Relaxed structures: KTaO3/YInO3 on SrTiO3(001)

Each layer is strained to the substrate's lattice, and an alloy is one ordered cell. In a superlattice, the layers' middles were held while the interfaces relaxed.

Bulk YInO3, strained in its (001) plane, started from a⁻a⁻c⁻ tilts (YInO3), relaxed in r2SCAN:
{"group": "C2/c", "cell": {"a": 10.209, "b": 5.524, "c": 5.524, "beta": 122.75}, "sites": [["In", "4c", 0.25, 0.25, 0], ["O", "4e", 0, 0.391, 0.75], ["O", "8f", 0.1631, 0.0001, 0.6631], ["Y", "4e", 0, 0.2143, 0.25]]}

A superlattice of the two layers (13 In, 11 K, 72 O, 11 Ta and 13 Y atoms), relaxed in r2SCAN:
120
Lattice="5.524 0 0 0 5.524 0 0 0 49.3916" pbc="T T T"
O 3.778 0.913 0.005
O 4.632 3.757 0.012
O 0.101 0.013 1.921
K 0.008 2.711 2.072
O 2.671 2.762 2.077
K 2.738 5.478 2.071
O 4.15 1.359 3.997
Ta 2.758 2.744 3.986
O 4.147 4.138 3.995
O 1.382 1.349 4.063
O 1.362 4.127 4.062
Ta 0.006 5.507 4.059
O 2.774 2.757 6.05
K 5.523 2.754 6.039
K 2.763 5.517 6.039
O 5.506 5.517 6.028
Ta 0 0 8.043
O 1.379 1.383 8.043
O 4.141 1.379 8.044
Ta 2.762 2.762 8.043
O 1.383 4.145 8.043
O 4.145 4.141 8.044
O 0.001 0 10.054
K 2.762 0 10.054
K 0 2.762 10.054
O 2.761 2.762 10.054
Ta 0 0 12.065
O 1.379 1.383 12.066
O 4.141 1.379 12.064
Ta 2.762 2.762 12.065
O 1.383 4.145 12.066
O 4.145 4.141 12.064
K 2.762 0 14.076
O 5.523 0 14.076
K 0 2.762 14.076
O 2.763 2.762 14.076
O 1.367 4.14 16.041
O 1.379 1.377 16.054
O 4.139 1.388 16.122
Ta 2.746 2.765 16.079
O 4.132 4.149 16.107
Ta 5.522 5.522 16.087
K 2.738 0.009 18.039
K 5.508 2.744 18.039
O 2.638 2.804 18.09
O 0.091 5.516 18.098
O 3.974 1.246 19.905
O 4.322 3.997 19.934
Ta 5.446 0.069 20.126
Ta 2.778 2.857 20.114
O 1.28 1.499 20.284
O 1.603 4.409 20.44
O 4.987 0.022 22.029
O 3.103 2.585 21.966
Y 2.682 0.321 22.165
K 0.05 2.957 22.219
O 1.375 1.474 23.589
O 2.005 4.534 23.754
In 2.814 2.733 24.303
In 0.187 5.463 24.287
O 4.051 1.124 24.841
O 4.563 3.838 24.873
Y 2.989 5.207 26.233
O 2.044 3.119 26.338
O 0.873 0.352 26.374
Y 5.446 2.425 26.354
O 3.888 1.1 27.712
O 4.465 3.865 27.737
In 2.797 2.766 28.419
In 0.032 5.52 28.421
O 1.106 1.674 29.076
O 1.685 4.41 29.117
Y 2.633 0.321 30.515
O 3.559 2.4 30.512
Y 0.156 3.087 30.509
O 4.749 5.167 30.513
O 1.081 1.672 31.945
O 1.681 4.434 31.945
In 0 0 32.609
In 2.762 2.762 32.609
O 3.843 1.09 33.273
O 4.443 3.852 33.273
O 0.78 0.357 34.707
Y 5.387 2.438 34.707
O 1.982 3.119 34.707
Y 2.899 5.2 34.707
O 3.843 1.09 36.14
O 4.443 3.852 36.14
In 0 0 36.804
In 2.762 2.762 36.804
O 1.081 1.672 37.469
O 1.681 4.434 37.469
Y 2.625 0.324 38.902
O 3.542 2.405 38.902
Y 0.137 3.086 38.902
O 4.744 5.167 38.902
O 1.083 1.677 40.335
O 1.68 4.438 40.335
In 0.003 0.006 40.994
In 2.761 2.768 40.994
O 3.851 1.103 41.66
O 4.435 3.867 41.666
O 0.798 0.373 43.088
Y 5.372 2.446 43.095
O 1.971 3.133 43.09
Y 2.918 5.209 43.094
O 3.86 1.099 44.519
O 4.444 3.862 44.537
In 0.04 0.004 45.165
In 2.728 2.763 45.162
O 1.083 1.666 45.895
O 1.685 4.435 45.89
O 3.455 2.47 47.206
Y 2.66 0.332 47.322
Y 0.075 3.075 47.313
O 4.862 5.259 47.282
O 1.048 1.529 48.808
O 1.566 4.432 48.788
In 2.785 2.793 49.332
Ta 5.41 5.507 49.368
